Relaxed point defects in TeTlScO6 (P321)

Each is one defect in a periodic cell, named by the atoms that it adds and removes. Nearby atoms may have rearranged, and its site needn't be the most stable one. Unless it was free, the lattice is the bulk crystal's, which may come from another functional.

One O vacancy (O53Sc9Te9Tl9, charge +2), loosely relaxed in r2SCAN:
80
Lattice="8.9277 0 -4.952 -4.4639 7.7316 -4.952 4.4639 7.7316 4.952" pbc="T T T"
Sc 1.916 7.728 -7.485
Sc 5.717 9.751 -7.513
Sc 5.783 5.467 -7.343
O 4.427 4.155 -6.395
O 0.329 6.708 -6.41
O 1.425 9.491 -6.424
O 7.459 9.609 -6.352
O 7.436 4.583 -6.291
O 3.157 6.92 -6.077
O 5.852 7.16 -6.133
O 4.417 9.415 -5.966
Tl 7.242 2.851 -4.954
Tl 2.758 4.855 -4.959
Tl -1.037 7.65 -5.006
Te -4.398 7.736 -4.978
Te 4.448 7.769 -4.955
Tl 7.791 7.849 -5.01
Tl 2.733 10.62 -4.952
Tl 7.518 12.571 -4.754
O -2.923 8.451 -4.002
O 4.375 6.147 -3.935
O 3.114 8.586 -3.856
O 7.815 0.949 -3.763
O 5.851 8.403 -3.826
O 8.954 13.967 -3.793
O 2.979 3.126 -3.576
O 5.73 3.611 -3.559
O 7.408 6.019 -3.622
O 7.433 10.768 -3.591
O 4.488 11.273 -3.598
O 10.122 11.316 -3.561
O 1.159 11.355 -3.596
O 5.924 13.643 -3.57
O -1.392 5.949 -3.483
O 1.386 5.972 -3.501
O 9.182 8.639 -3.493
O 0.203 8.753 -3.526
O 8.993 3.567 -3.279
Te 8.746 5.292 -2.581
Sc 1.32 2.248 -2.488
Te 4.484 2.555 -2.527
Sc 5.635 5.517 -2.467
Sc 10.866 7.709 -2.462
Sc 1.842 7.765 -2.451
Sc 5.741 9.94 -2.468
Te -0.052 10.348 -2.493
Te 8.935 10.259 -2.472
Te 4.494 12.858 -2.511
Sc 1.317 13.234 -2.534
Te 0.007 5.153 -2.432
O 3.113 1.712 -1.481
O 1.22 4.112 -1.355
O 4.462 4.15 -1.44
O 7.406 4.667 -1.39
O 7.528 9.466 -1.427
O 10.33 9.463 -1.427
O 1.325 9.55 -1.415
O 5.717 11.841 -1.437
O -0.027 11.975 -1.438
O 2.981 12.32 -1.449
O 9.259 6.608 -1.321
O 0.272 6.729 -1.35
O -0.119 1.544 -1.141
O 3.171 6.843 -1.134
O 5.858 7.022 -1.075
O 4.341 9.305 -1.102
O 1.408 14.719 -1.138
O 12.044 6.851 -0.973
Tl 2.808 4.823 -0.018
Te 4.435 7.741 -0.002
Tl 7.783 7.746 0.022
Tl 2.792 10.663 0.004
O 4.303 6.188 1.125
O 5.831 8.434 1.106
O 3.098 8.598 1.064
O 9.267 8.734 1.321
O 7.571 5.958 1.393
O 4.465 11.286 1.447
O 2.857 3.214 1.49
O 1.365 5.918 1.47

One O vacancy (O53Sc9Te9Tl9, charge +1, atomic moments summing to 0.7 μB), loosely relaxed in r2SCAN:
80
Lattice="8.9277 0 -4.952 -4.4639 7.7316 -4.952 4.4639 7.7316 4.952" pbc="T T T"
Sc 1.899 7.731 -7.467
Sc 5.72 9.744 -7.512
Sc 5.756 5.497 -7.421
O 4.444 4.198 -6.397
O 0.311 6.713 -6.373
O 1.413 9.491 -6.401
O 7.476 9.542 -6.361
O 7.422 4.61 -6.311
O 3.161 6.923 -6.062
O 5.859 7.132 -6.118
O 4.432 9.4 -5.958
Tl 7.276 2.879 -4.953
Tl 2.776 4.854 -4.963
Tl -1.067 7.672 -5.005
Tl 7.804 7.767 -4.962
Te 4.465 7.757 -4.944
Tl 2.737 10.608 -4.934
Tl 7.26 12.552 -4.949
O 4.406 6.141 -3.915
O -2.968 8.355 -3.936
O 8.858 13.887 -3.872
O 7.766 0.904 -3.78
O 5.874 8.393 -3.817
O 3.132 8.58 -3.847
O 4.779 1.012 -3.595
O 2.98 3.14 -3.56
O 7.425 10.835 -3.569
O 1.155 11.336 -3.592
O 4.489 11.291 -3.587
O 10.162 11.335 -3.554
O 5.868 13.684 -3.55
O 5.739 3.604 -3.547
O -1.384 5.951 -3.509
O 1.394 5.957 -3.501
O 7.539 5.953 -3.524
O 0.215 8.742 -3.543
O 9.189 8.711 -3.537
O -1.605 10.918 -3.466
O 8.973 3.511 -3.365
Sc 1.314 2.248 -2.48
Te 4.486 2.573 -2.508
Te 8.891 5.2 -2.453
Sc 5.732 5.503 -2.476
Sc 1.844 7.749 -2.459
Sc 10.818 7.755 -2.484
Sc 5.762 9.967 -2.477
Te -0.05 10.322 -2.485
Te 8.931 10.311 -2.491
Te 4.472 12.875 -2.492
Sc 1.297 13.215 -2.522
Te 0 5.15 -2.439
O 3.102 1.747 -1.452
O 1.214 4.117 -1.357
O 4.476 4.173 -1.433
O 0.27 6.73 -1.366
O 1.348 9.532 -1.428
O 7.536 9.511 -1.429
O 10.328 9.515 -1.435
O -0.023 11.938 -1.435
O 5.696 11.857 -1.416
O 2.964 12.31 -1.44
O 7.43 4.625 -1.334
O 9.217 6.743 -1.345
O -0.08 1.554 -1.102
O 3.155 6.862 -1.124
O 12.036 6.893 -1.065
O 5.863 7.022 -1.089
O 4.36 9.309 -1.112
O 1.398 14.725 -1.146
Tl 2.81 4.828 -0.012
Te 4.448 7.741 -0.016
Tl 7.787 7.764 0.015
Tl 2.792 10.646 -0.001
Te 0.025 15.431 -0.032
O 4.349 6.179 1.093
O 5.843 8.457 1.085
O 3.12 8.599 1.062
O 7.545 5.974 1.421
O 4.46 11.278 1.449
O 1.413 5.935 1.464

One Sc vacancy (O54Sc8Te9Tl9, charge -3), loosely relaxed in r2SCAN:
80
Lattice="8.9277 0 -4.952 -4.4639 7.7316 -4.952 4.4639 7.7316 4.952" pbc="T T T"
Sc 5.796 10.02 -7.456
Sc 5.748 5.451 -7.415
Sc 1.917 7.726 -7.428
O 7.537 9.472 -6.466
O 4.371 4.196 -6.382
O 7.411 4.576 -6.358
O 0.295 6.763 -6.371
O 1.414 9.491 -6.436
O 5.666 11.867 -6.327
O 5.835 6.994 -6.106
O 4.431 9.286 -6.122
O 3.1 6.965 -5.95
Tl 7.24 2.915 -4.965
Tl 7.884 7.681 -5.041
Tl 7.272 12.574 -4.972
Tl 2.744 4.884 -4.914
Tl -1.047 7.732 -4.879
Te 4.53 7.761 -4.945
Tl 2.77 10.521 -4.912
O 7.61 0.891 -3.877
O 4.466 6.153 -3.905
O 6.066 8.399 -3.944
O -3.065 8.507 -3.889
O 8.826 13.941 -3.818
O 1.268 5.865 -3.688
O 3.54 8.803 -3.723
O 0.323 8.874 -3.72
O 2.965 3.084 -3.602
O 5.678 3.599 -3.568
O 7.365 10.859 -3.594
O 4.456 11.349 -3.559
O 8.904 3.569 -3.521
O 7.491 5.949 -3.456
O -1.434 5.99 -3.481
O 9.155 8.721 -3.518
O 10.085 11.328 -3.545
O 1.294 11.375 -3.524
O 5.899 13.694 -3.514
Sc 5.611 9.908 -2.579
Sc 1.28 2.245 -2.504
Te 4.456 2.549 -2.517
Te 0.023 5.176 -2.479
Sc 10.751 7.742 -2.46
Te 0.053 10.288 -2.51
Te 8.843 10.311 -2.496
Te 4.483 12.904 -2.452
Sc 1.318 13.227 -2.456
Te 8.87 5.15 -2.414
Sc 5.689 5.491 -2.414
O 3.075 1.7 -1.491
O 7.448 9.504 -1.463
O -0.039 11.959 -1.46
O 1.253 4.098 -1.441
O 4.45 4.113 -1.43
O 7.388 4.545 -1.352
O 10.252 9.528 -1.415
O 5.699 11.841 -1.434
O 2.997 12.37 -1.365
O 0.294 6.628 -1.31
O 9.178 6.716 -1.337
O 1.319 9.596 -1.314
O -0.098 1.564 -1.121
O 3.322 6.694 -1.146
O 12.063 6.901 -1.076
O 5.936 7.031 -1.062
O 4.438 9.302 -1.018
O 1.418 14.736 -1.044
Te 0.013 0.02 0.002
Tl 2.754 4.898 -0.003
Te 4.437 7.679 -0.004
Tl 7.774 7.781 0.013
Tl 2.744 10.583 -0.029
O 5.815 8.409 1.137
O 3.072 8.509 1.061
O 4.404 6.159 1.168
O 9.233 8.721 1.349
O 2.978 3.215 1.395
O 1.343 5.964 1.487
O 7.561 6.008 1.458
O 4.352 11.222 1.465

One Sc vacancy (O54Sc8Te9Tl9, charge -2, atomic moments summing to 0.9 μB), loosely relaxed in r2SCAN:
80
Lattice="8.9277 0 -4.952 -4.4639 7.7316 -4.952 4.4639 7.7316 4.952" pbc="T T T"
Sc 5.772 9.998 -7.457
Sc 5.747 5.457 -7.418
Sc 1.913 7.735 -7.418
O 7.536 9.481 -6.473
O 4.385 4.19 -6.394
O 7.415 4.579 -6.356
O 0.293 6.754 -6.353
O 1.403 9.495 -6.412
O 5.686 11.86 -6.344
O 5.833 6.996 -6.105
O 4.421 9.277 -6.126
O 3.097 6.951 -5.951
Tl 7.236 2.91 -4.96
Tl 7.865 7.675 -5.03
Tl 2.758 4.877 -4.915
Tl -1.081 7.697 -4.908
Te 4.518 7.755 -4.943
Tl 2.789 10.534 -4.919
Tl 7.245 12.582 -4.949
O 7.612 0.885 -3.873
O 4.46 6.15 -3.899
O 6.053 8.398 -3.941
O -3.057 8.491 -3.9
O 8.825 13.929 -3.825
O 1.287 5.875 -3.662
O 3.516 8.803 -3.734
O 0.305 8.866 -3.702
O 4.763 0.99 -3.588
O 2.961 3.088 -3.585
O 5.682 3.597 -3.56
O 7.376 10.857 -3.597
O 4.465 11.349 -3.556
O 10.105 11.322 -3.562
O 8.907 3.56 -3.522
O 7.499 5.943 -3.463
O -1.426 5.99 -3.482
O 9.167 8.722 -3.536
O 1.274 11.369 -3.534
O 5.891 13.702 -3.5
Sc 5.626 9.91 -2.577
Sc 1.286 2.242 -2.488
Te 4.456 2.555 -2.507
Te 0.023 5.187 -2.459
Sc 10.755 7.739 -2.463
Te 0.018 10.316 -2.524
Te 8.856 10.305 -2.503
Sc 1.322 13.232 -2.475
Te 8.877 5.145 -2.42
Sc 5.703 5.49 -2.422
Te 4.486 12.897 -2.443
O 3.077 1.701 -1.47
O 7.461 9.499 -1.468
O 1.245 4.1 -1.425
O 4.446 4.128 -1.427
O 7.397 4.549 -1.351
O 10.262 9.524 -1.422
O 5.701 11.84 -1.42
O -0.034 11.938 -1.446
O 2.984 12.349 -1.367
O 0.292 6.652 -1.309
O 9.186 6.713 -1.345
O 1.315 9.606 -1.342
O -0.105 1.557 -1.121
O 3.303 6.738 -1.146
O 12.059 6.883 -1.079
O 5.932 7.032 -1.059
O 1.401 14.725 -1.061
O 4.438 9.319 -1.016
Te 0.004 0.01 -0.001
Tl 2.741 4.93 -0.032
Te 4.444 7.694 -0.005
Tl 7.785 7.779 0.009
Tl 2.784 10.595 -0.001
O 5.82 8.406 1.142
O 3.084 8.531 1.065
O 4.387 6.157 1.155
O 2.978 3.204 1.362
O 1.352 5.959 1.479
O 7.563 6.005 1.468
O 4.387 11.249 1.464

One Tl vacancy (O54Sc9Te9Tl8, charge -3), loosely relaxed in r2SCAN:
80
Lattice="8.9277 0 -4.952 -4.4639 7.7316 -4.952 4.4639 7.7316 4.952" pbc="T T T"
Te 4.472 7.729 -9.891
Sc 5.808 5.503 -7.479
Sc 5.804 9.952 -7.464
Sc 1.799 7.717 -7.398
O 4.45 4.189 -6.406
O 0.321 6.693 -6.394
O 7.56 9.544 -6.353
O 1.451 9.575 -6.446
O 7.424 4.546 -6.289
O 5.671 11.864 -6.324
O 3.156 6.89 -6.047
O 5.88 7.012 -6.044
O 4.412 9.323 -6.026
Tl 2.777 4.846 -4.964
Te 4.478 7.739 -4.964
Tl 7.825 7.743 -4.991
Tl 7.278 12.574 -4.985
Tl 7.24 2.847 -4.913
Tl 2.786 10.628 -4.937
O 7.525 0.809 -3.884
O 4.402 6.167 -3.876
O 5.886 8.435 -3.861
O 8.837 13.858 -3.868
O -3.196 8.452 -3.774
O 3.176 8.584 -3.846
O 4.732 1.03 -3.583
O 2.959 3.15 -3.6
O 5.668 3.628 -3.577
O 9.189 8.727 -3.562
O 7.422 10.853 -3.573
O 10.155 11.319 -3.563
O 1.24 11.378 -3.58
O 5.88 13.652 -3.585
O 8.923 3.548 -3.507
O -1.383 5.842 -3.489
O 1.439 5.891 -3.458
O 7.554 5.973 -3.524
O 0.318 8.783 -3.514
O -1.496 10.939 -3.509
O 4.465 11.276 -3.522
Te 4.443 2.595 -2.485
Te -0.015 5.108 -2.455
Te 8.931 5.15 -2.453
Sc 5.77 5.497 -2.497
Sc 1.784 7.748 -2.532
Sc 10.803 7.733 -2.462
Sc 5.751 9.98 -2.491
Te 0.037 10.311 -2.508
Te 8.918 10.312 -2.502
Te 4.486 12.912 -2.459
Sc 1.342 2.183 -2.394
Sc 1.329 13.271 -2.444
O 4.469 4.238 -1.454
O 3.089 1.857 -1.443
O 1.221 4.1 -1.362
O 7.418 4.604 -1.405
O 0.281 6.69 -1.367
O 9.173 6.744 -1.405
O 1.436 9.549 -1.382
O 7.529 9.491 -1.446
O 10.295 9.503 -1.44
O 5.71 11.83 -1.41
O 0.026 11.93 -1.437
O 2.971 12.296 -1.442
O 1.271 14.771 -1.17
O -0.134 1.58 -1.086
O 3.126 6.902 -1.107
O 12.007 6.894 -1.069
O 5.857 7.015 -1.102
O 4.409 9.304 -1.089
Tl 2.8 4.835 -0.021
Te 4.449 7.73 -0.007
Tl 7.799 7.737 0.022
Tl 2.828 10.66 0.006
O 4.375 6.16 1.08
O 5.856 8.44 1.084
O 3.132 8.581 1.088
O 7.548 5.946 1.389
O 1.402 5.951 1.447
O 4.484 11.209 1.46

One Tl vacancy (O54Sc9Te9Tl8, charge -2, atomic moments summing to 0.9 μB), loosely relaxed in r2SCAN:
80
Lattice="8.9277 0 -4.952 -4.4639 7.7316 -4.952 4.4639 7.7316 4.952" pbc="T T T"
Te 4.457 7.727 -9.894
Sc 5.81 5.498 -7.479
Sc 1.79 7.721 -7.376
Sc 5.803 9.976 -7.444
O 4.451 4.193 -6.408
O 0.296 6.69 -6.379
O 7.563 9.536 -6.355
O 1.453 9.577 -6.441
O 7.426 4.563 -6.297
O 5.675 11.865 -6.321
O 5.872 7.02 -6.055
O 3.145 6.891 -6.047
O 4.41 9.319 -6.033
Tl 2.785 4.836 -4.959
Te 4.473 7.735 -4.965
Tl 7.819 7.732 -4.986
Tl 7.273 12.557 -4.965
Tl 7.237 2.878 -4.926
Tl 2.798 10.633 -4.949
O 7.537 0.808 -3.874
O 4.398 6.165 -3.88
O 5.881 8.43 -3.862
O 3.167 8.588 -3.852
O 8.84 13.861 -3.881
O -3.195 8.442 -3.778
O 4.737 1.019 -3.571
O 2.96 3.14 -3.6
O 5.669 3.624 -3.579
O 9.188 8.727 -3.562
O 7.42 10.845 -3.569
O 10.153 11.319 -3.568
O 1.239 11.367 -3.583
O 5.884 13.655 -3.565
O 8.92 3.543 -3.5
O -1.383 5.846 -3.5
O 1.444 5.897 -3.465
O 7.554 5.972 -3.523
O 0.311 8.787 -3.522
O -1.498 10.929 -3.509
O 4.467 11.27 -3.527
Te 4.444 2.597 -2.483
Te -0.011 5.116 -2.465
Te 8.931 5.154 -2.452
Sc 5.767 5.501 -2.496
Sc 1.805 7.739 -2.52
Sc 10.791 7.739 -2.485
Sc 5.752 9.971 -2.484
Te 0.032 10.321 -2.497
Te 8.922 10.314 -2.499
Te 4.48 12.896 -2.464
Sc 1.324 13.253 -2.466
Sc 1.341 2.192 -2.401
O 4.469 4.237 -1.452
O 3.09 1.853 -1.442
O 1.217 4.106 -1.364
O 7.42 4.611 -1.403
O 0.277 6.706 -1.384
O 9.186 6.743 -1.399
O 1.435 9.549 -1.394
O 7.533 9.494 -1.442
O 10.302 9.503 -1.439
O 5.703 11.836 -1.406
O 0.019 11.94 -1.437
O 2.961 12.294 -1.448
O 1.289 14.786 -1.165
O -0.133 1.579 -1.073
O 3.132 6.9 -1.104
O 12.029 6.889 -1.083
O 5.861 7.021 -1.101
O 4.408 9.307 -1.081
Tl 2.798 4.832 -0.026
Te 4.454 7.729 -0.004
Tl 7.8 7.742 0.017
Tl 2.83 10.66 0.009
O 4.374 6.156 1.082
O 5.859 8.427 1.099
O 3.137 8.581 1.091
O 1.403 5.947 1.444
O 7.551 5.946 1.391
O 4.483 11.212 1.459

One Te vacancy (O54Sc9Te8Tl9, charge -6), loosely relaxed in r2SCAN:
80
Lattice="8.9277 0 -4.952 -4.4639 7.7316 -4.952 4.4639 7.7316 4.952" pbc="T T T"
Sc 5.63 5.886 -7.643
Sc 2.284 7.646 -7.642
Sc 5.482 9.664 -7.643
O 4.407 4.264 -6.387
O 7.498 9.416 -6.386
O 1.493 9.516 -6.388
O 7.393 4.542 -6.309
O 0.238 6.79 -6.309
O 5.764 11.862 -6.312
O 3.081 6.947 -5.859
O 5.837 6.925 -5.859
O 4.48 9.325 -5.856
Tl 7.397 2.759 -4.952
Tl -1.307 7.678 -4.954
Tl 7.303 12.757 -4.953
Tl 2.789 4.757 -4.941
Tl 7.879 7.768 -4.94
Tl 2.727 10.67 -4.941
Te 4.465 7.732 -4.806
O 4.368 6.149 -3.743
O 5.883 8.436 -3.741
O 3.143 8.606 -3.743
O 4.877 0.979 -3.57
O 3.028 3.047 -3.563
O 5.756 3.607 -3.569
O 9.07 3.694 -3.595
O -1.335 5.761 -3.596
O 0.248 8.676 -3.569
O 9.242 8.831 -3.566
O -1.59 10.752 -3.569
O 7.39 10.912 -3.569
O 1.125 11.318 -3.567
O 10.107 11.465 -3.569
O 5.656 13.74 -3.596
O 1.414 5.786 -3.464
O 7.677 6.062 -3.465
O 4.305 11.347 -3.466
O 7.95 1.302 -3.438
O -2.843 7.929 -3.441
O 8.288 13.961 -3.439
Te 4.543 2.556 -2.494
Sc 5.884 5.452 -2.521
Sc 1.781 7.644 -2.52
Sc 5.73 10.1 -2.521
Te -0.057 10.252 -2.495
Te 8.907 10.387 -2.494
Te -0.045 4.956 -2.448
Te 9.124 5.214 -2.449
Te 4.315 13.025 -2.449
Sc 1.212 1.787 -2.249
Sc 11.24 7.886 -2.249
Sc 0.943 13.524 -2.248
O 3.196 1.851 -1.355
O 1.207 3.936 -1.364
O 4.543 4.202 -1.44
O 7.55 4.65 -1.421
O 0.253 6.602 -1.422
O 9.383 6.808 -1.365
O 1.371 9.434 -1.441
O 7.484 9.562 -1.44
O 10.193 9.573 -1.358
O 0.005 11.774 -1.36
O 5.591 11.944 -1.423
O 2.805 12.451 -1.365
O 3.145 6.835 -1.211
O 5.901 7.035 -1.21
O 4.349 9.322 -1.212
Te 4.465 7.732 -0.162
Tl 2.79 4.771 -0.01
Tl 7.866 7.76 -0.009
Tl 2.74 10.663 -0.008
O 4.465 6.147 0.899
O 3.09 8.522 0.897
O 5.836 8.527 0.898
O 1.527 6.045 1.401
O 7.393 6.029 1.403
O 4.475 11.119 1.402
O 3.471 6.466 3.436
O 6.06 7.506 3.431
O 3.866 9.227 3.435

One Te vacancy (O54Sc9Te8Tl9, charge -5, atomic moments summing to 0.8 μB), loosely relaxed in r2SCAN:
80
Lattice="8.9277 0 -4.952 -4.4639 7.7316 -4.952 4.4639 7.7316 4.952" pbc="T T T"
Sc 5.623 5.877 -7.656
Sc 2.267 7.684 -7.639
Sc 5.504 9.661 -7.637
O 4.381 4.29 -6.411
O 7.504 9.433 -6.377
O 1.47 9.512 -6.381
O 7.395 4.531 -6.284
O 0.215 6.778 -6.28
O 5.804 11.912 -6.26
O 3.111 6.93 -5.903
O 5.853 6.941 -5.884
O 4.474 9.324 -5.869
Tl -1.317 7.658 -4.958
Tl 7.408 2.788 -4.933
Tl 2.788 4.761 -4.93
Tl 7.878 7.776 -4.94
Tl 2.737 10.656 -4.946
Tl 7.297 12.721 -4.917
Te 4.473 7.725 -4.823
O 4.389 6.141 -3.762
O 5.884 8.434 -3.753
O 3.137 8.582 -3.764
O 4.884 0.978 -3.58
O 3.019 3.042 -3.575
O 5.752 3.603 -3.558
O -1.342 5.751 -3.568
O 0.24 8.674 -3.564
O -1.593 10.737 -3.59
O 7.38 10.884 -3.574
O 1.137 11.318 -3.574
O 10.087 11.474 -3.586
O 5.678 13.748 -3.553
O 9.104 3.713 -3.546
O 1.409 5.78 -3.453
O 7.708 6.079 -3.451
O -2.844 7.947 -3.455
O 9.257 8.835 -3.55
O 4.318 11.348 -3.473
O 8.318 13.975 -3.537
O 7.947 1.316 -3.44
Te 4.526 2.546 -2.5
Sc 5.892 5.438 -2.521
Sc 1.772 7.653 -2.518
Sc 5.724 10.082 -2.517
Te -0.064 10.259 -2.508
Te 8.895 10.404 -2.495
Te -0.042 4.954 -2.428
Te 9.138 5.24 -2.411
Te 4.334 13.009 -2.434
Sc 1.173 1.796 -2.266
Sc 11.146 7.986 -2.31
Sc 1.051 13.446 -2.342
O 3.154 1.784 -1.415
O 4.515 4.184 -1.441
O 7.569 4.665 -1.4
O 0.266 6.589 -1.396
O 1.363 9.466 -1.44
O 7.488 9.561 -1.436
O 10.196 9.618 -1.363
O -0.048 11.837 -1.434
O 5.591 11.929 -1.407
O 2.813 12.424 -1.372
O 1.197 3.912 -1.345
O 9.397 6.84 -1.333
O 3.134 6.832 -1.209
O 5.901 7.02 -1.202
O 4.354 9.309 -1.205
Te 4.46 7.716 -0.163
Tl 2.784 4.769 -0.011
Tl 7.856 7.776 -0.004
Tl 2.745 10.664 -0.003
O 4.45 6.126 0.888
O 3.086 8.535 0.884
O 5.829 8.495 0.918
O 7.41 6.031 1.42
O 4.463 11.101 1.436
O 1.605 6.053 1.497
O 3.557 6.567 3.385
O 3.824 9.174 3.437
O 5.957 7.43 3.467

One interstitial O atom (O55Sc9Te9Tl9, charge -2), loosely relaxed in r2SCAN:
82
Lattice="8.9277 0 -4.952 -4.4639 7.7316 -4.952 4.4639 7.7316 4.952" pbc="T T T"
Sc 5.721 5.496 -7.407
Sc 2.023 7.885 -7.295
Sc 5.687 9.858 -7.094
O 3.782 8.992 -6.481
O 4.469 4.141 -6.41
O 7.397 4.62 -6.333
O 0.347 6.779 -6.261
O 1.28 9.618 -6.31
O 5.69 11.862 -6.269
O 3.203 6.717 -6.071
O 5.887 7.106 -6.086
Tl 2.734 4.84 -4.992
Te 4.477 7.773 -4.958
Tl 2.863 10.647 -5.014
Tl 7.28 2.926 -4.914
Tl -1.13 7.818 -4.938
Tl 7.757 7.763 -4.881
O 5.46 9.507 -4.933
Tl 7.27 12.619 -4.93
O 7.461 0.81 -4.038
O 4.238 6.106 -3.911
O 3.16 8.623 -3.853
O 8.876 13.918 -3.877
O -3.12 8.51 -3.813
O 2.939 3.142 -3.603
O 5.703 3.665 -3.566
O 7.642 5.839 -3.623
O 9.271 8.728 -3.613
O 0.314 8.759 -3.585
O 7.475 10.84 -3.626
O 1.238 11.389 -3.595
O 4.746 1.057 -3.507
O -1.421 6.03 -3.473
O 1.36 5.994 -3.49
O -1.522 10.861 -3.512
O 4.397 11.389 -3.51
O 5.923 13.758 -3.461
O 8.958 3.448 -3.417
O 5.894 7.772 -3.422
Sc 5.733 9.876 -2.798
Sc 5.776 5.698 -2.594
Sc 1.279 2.307 -2.484
Te 4.44 2.67 -2.5
Te 8.961 5.112 -2.458
Sc 1.894 7.742 -2.464
Sc 10.852 7.71 -2.509
Te 0.028 10.342 -2.518
Te 8.958 10.288 -2.524
Sc 1.314 13.269 -2.477
Te -0.026 5.217 -2.427
Te 4.514 12.963 -2.422
O 4.415 4.319 -1.518
O 7.53 9.447 -1.546
O 10.342 9.492 -1.451
O 1.473 9.566 -1.494
O 3.037 1.882 -1.415
O 1.199 4.179 -1.368
O 7.428 4.657 -1.404
O 9.217 6.742 -1.441
O 0.26 6.782 -1.357
O -1.281 9.472 -1.437
O 5.697 11.811 -1.438
O 0.024 11.946 -1.44
O 2.984 12.422 -1.354
O 12.155 6.856 -1.156
O 4.463 9.279 -1.162
O -0.079 1.606 -1.109
O 3.168 6.9 -1.078
O 1.441 14.818 -1.081
O 5.923 6.882 -0.903
Tl 2.854 10.66 -0.054
Te 0.006 0.041 -0.005
Tl 2.845 4.81 0.014
Te 4.503 7.759 0.002
Tl 7.861 7.798 0.002
O 5.877 8.509 1.103
O 3.174 8.658 1.064
O 4.335 6.24 1.172
O 1.262 11.337 1.377
O 4.446 11.346 1.44
O 1.46 5.9 1.46
O 7.582 6.09 1.509

One interstitial O atom (O55Sc9Te9Tl9, charge -1, atomic moments summing to 0.9 μB), loosely relaxed in r2SCAN:
82
Lattice="8.9277 0 -4.952 -4.4639 7.7316 -4.952 4.4639 7.7316 4.952" pbc="T T T"
Sc 5.74 5.49 -7.416
Sc 1.967 7.852 -7.326
Sc 5.756 9.887 -7.197
O 4.455 4.163 -6.41
O 3.896 9.079 -6.409
O 7.416 4.625 -6.337
O 0.328 6.775 -6.275
O 1.303 9.593 -6.332
O 5.686 11.844 -6.27
O 3.183 6.766 -6.061
O 5.887 7.095 -6.07
Tl 2.744 4.834 -4.989
Te 4.471 7.752 -4.96
Tl 2.787 10.671 -4.986
Tl 7.278 2.925 -4.925
Tl 7.818 7.713 -4.91
Tl -1.122 7.809 -4.936
O 5.487 9.491 -4.935
Tl 7.267 12.619 -4.926
O 7.505 0.828 -3.976
O 4.27 6.125 -3.896
O 3.191 8.641 -3.855
O 8.876 13.918 -3.871
O -3.099 8.5 -3.823
O 2.941 3.14 -3.599
O 5.7 3.651 -3.57
O 7.62 5.854 -3.602
O 9.248 8.729 -3.594
O 0.331 8.768 -3.597
O 7.449 10.841 -3.615
O 1.216 11.403 -3.591
O 4.738 1.042 -3.517
O -1.404 6.02 -3.483
O 1.378 5.984 -3.512
O 5.914 7.901 -3.49
O -1.518 10.858 -3.506
O 4.384 11.379 -3.514
O 5.898 13.755 -3.468
O 8.967 3.467 -3.443
Sc 5.712 9.939 -2.698
Sc 5.777 5.635 -2.569
Sc 1.281 2.283 -2.481
Te 4.441 2.651 -2.507
Te 8.958 5.112 -2.454
Sc 1.905 7.74 -2.479
Sc 10.838 7.719 -2.496
Te 0.035 10.336 -2.51
Te 8.94 10.296 -2.513
Sc 1.297 13.275 -2.462
Te -0.006 5.198 -2.446
Te 4.485 12.96 -2.429
O 4.432 4.291 -1.505
O 7.516 9.475 -1.514
O 1.482 9.562 -1.498
O 3.047 1.866 -1.418
O 1.218 4.166 -1.383
O 7.423 4.64 -1.406
O 9.212 6.732 -1.428
O 0.29 6.767 -1.379
O -1.272 9.449 -1.443
O 10.323 9.499 -1.439
O 5.686 11.83 -1.438
O 0.018 11.935 -1.428
O 2.97 12.41 -1.358
O -0.089 1.604 -1.1
O 3.163 6.898 -1.085
O 12.137 6.863 -1.134
O 4.444 9.291 -1.142
O 1.434 14.823 -1.081
O 5.903 6.92 -0.966
Te 0.004 0.039 0.002
Tl 2.835 4.814 0.011
Te 4.49 7.753 0.001
Tl 7.845 7.787 -0.007
Tl 2.837 10.658 -0.035
O 5.873 8.49 1.098
O 3.164 8.644 1.071
O 4.341 6.222 1.151
O 1.248 11.336 1.386
O 4.453 11.328 1.432
O 1.451 5.906 1.463
O 7.558 6.077 1.497
